Relaxed structures: R-3 BaSnF6(01-12) on Pnma P2O5(100)

1 cell of BaSnF6(01-12) on 1 of P2O5(100), with [01-1-1] along [010]; the film is strained by +0.2% and −3.1% in the plane and +0.7% along its normal. The learned potential PET-MAD placed the film on the substrate, for up to three pairs of terminations. DFT then relaxed up to 6 Å on each side of the interface, with the rest of the substrate held and the rest of the film rigid, and the same atoms of each slab alone.

The interface (6 Ba, 36 F, 40 O, 16 P and 6 Sn atoms), relaxed in r2SCAN+rVV10:
104
Lattice="4.8876 0 0 0 7.0947 0 0 0 53.76" pbc="T T F"
O 3.651 6.561 7.296
P 3.666 5.934 8.59
O 0.006 4.971 8.872
O 2.451 4.96 8.888
O 3.665 2.228 8.997
P 1.223 4.912 9.879
O 3.667 6.874 9.874
P 3.665 1.339 10.133
O 1.217 3.374 10.23
O 1.219 5.878 10.954
O 0.008 1.429 11.123
O 2.433 1.428 11.122
P 1.22 2.371 11.441
O 3.665 4.155 11.791
O 1.221 2.894 12.797
P 3.666 4.648 13.16
O 2.451 5.58 13.507
O 4.88 5.58 13.507
O 3.666 1.127 13.591
O 3.666 3.616 14.339
P 1.222 5.626 14.488
P 3.666 2.079 14.672
O 1.222 0.069 14.821
O 1.222 4.675 15.569
O 0.007 2.033 15.652
O 2.437 2.033 15.652
P 1.222 1.107 15.992
O 3.666 6.475 16.321
O 1.222 0.62 17.362
P 3.666 5.988 17.69
O 2.451 5.062 18.031
O 4.88 5.062 18.031
O 3.666 2.42 18.114
O 3.666 7.026 18.862
P 1.222 5.016 19.011
P 3.666 1.468 19.195
O 1.222 3.479 19.344
O 1.222 5.967 20.092
O 0.007 1.515 20.175
O 2.437 1.515 20.175
P 1.222 2.447 20.526
O 3.658 4.188 20.888
O 1.221 2.942 21.894
P 3.668 4.723 22.242
O 4.882 5.673 22.539
O 2.46 5.675 22.562
O 3.644 1.233 22.713
O 3.694 3.725 23.461
P 1.218 5.772 23.538
O 1.202 0.239 23.793
P 3.63 2.186 23.799
O 1.214 4.882 24.673
O 2.373 2.173 24.751
O 4.794 2.05 24.859
P 1.198 1.183 25.084
O 1.284 0.449 26.329
F 1.146 3.171 26.89
F 4.216 5.186 27.761
F 3.693 2.25 28.001
Sn 0.17 3.57 28.51
Ba 2.548 7.083 28.762
F 1.731 4.636 29.161
F 1.13 2.112 29.502
F 0.176 6.723 30.049
F 4.302 3.967 30.302
F 3.46 1.512 30.969
F 2.809 6.072 31.355
Ba 1.93 3.572 31.787
Sn 4.392 0.035 31.867
F 1.106 1.068 32.355
F 0.428 5.626 32.726
F 4.441 3.146 33.223
F 3.701 0.459 33.656
F 2.817 5.045 34.13
F 2.16 2.543 34.526
Ba 1.321 0.029 35.037
Sn 3.765 3.574 35.036
F 0.482 4.607 35.546
F 4.713 2.105 35.945
F 3.83 6.694 36.415
F 3.089 4.006 36.848
F 2.206 1.498 37.322
F 1.548 6.091 37.718
Sn 3.154 0.027 38.228
Ba 0.71 3.576 38.229
F 4.758 1.06 38.738
F 4.102 5.652 39.137
F 3.218 3.146 39.607
F 2.478 0.459 40.04
F 1.594 5.045 40.514
F 0.913 2.519 40.913
Sn 2.516 3.552 41.398
Ba 0.098 0.016 41.512
F 4.099 4.611 41.932
F 3.446 2.075 42.298
F 2.574 6.7 42.991
F 1.838 3.963 43.215
F 0.895 1.478 43.77
F 0.271 6.043 44.181
Ba 4.37 3.584 44.52
Sn 1.848 0.026 44.805
F 3.259 1.347 45.182
F 2.643 5.45 45.52
F 0.937 0.549 46.413

The strained slab of R-3 BaSnF6(01-12) alone (6 Ba, 36 F and 6 Sn atoms), relaxed in r2SCAN+rVV10:
48
Lattice="4.8876 0 0 0 7.0947 0 0 0 33.6" pbc="T T F"
F 1.049 3.079 7.04
F 4.256 5.262 7.95
F 3.621 2.295 8.291
Sn 0.162 3.593 8.659
Ba 2.532 0.031 8.933
F 1.743 4.663 9.279
F 1.115 2.137 9.684
F 0.167 6.763 10.213
F 4.327 4.017 10.468
F 3.448 1.537 11.141
F 2.8 6.106 11.498
Ba 1.922 3.599 11.932
Sn 4.383 0.063 12.036
F 1.097 1.091 12.527
F 0.418 5.65 12.887
F 4.429 3.168 13.393
F 3.688 0.48 13.826
F 2.805 5.067 14.3
F 2.148 2.565 14.696
Ba 1.309 0.05 15.207
Sn 3.753 3.596 15.206
F 0.47 4.629 15.716
F 4.701 2.126 16.115
F 3.817 6.715 16.585
F 3.077 4.027 17.018
F 2.193 1.519 17.492
F 1.536 6.112 17.888
Sn 3.142 0.048 18.398
Ba 0.697 3.598 18.399
F 4.746 1.081 18.908
F 4.089 5.673 19.307
F 3.206 3.168 19.777
F 2.465 0.48 20.21
F 1.582 5.067 20.684
F 0.9 2.54 21.084
Sn 2.503 3.573 21.568
Ba 0.086 0.037 21.682
F 4.087 4.632 22.102
F 3.434 2.096 22.468
F 2.562 6.722 23.161
F 1.826 3.985 23.385
F 0.882 1.499 23.94
F 0.258 6.065 24.351
Ba 4.358 3.606 24.69
Sn 1.836 0.047 24.975
F 3.246 1.368 25.352
F 2.631 5.472 25.69
F 0.925 0.571 26.584
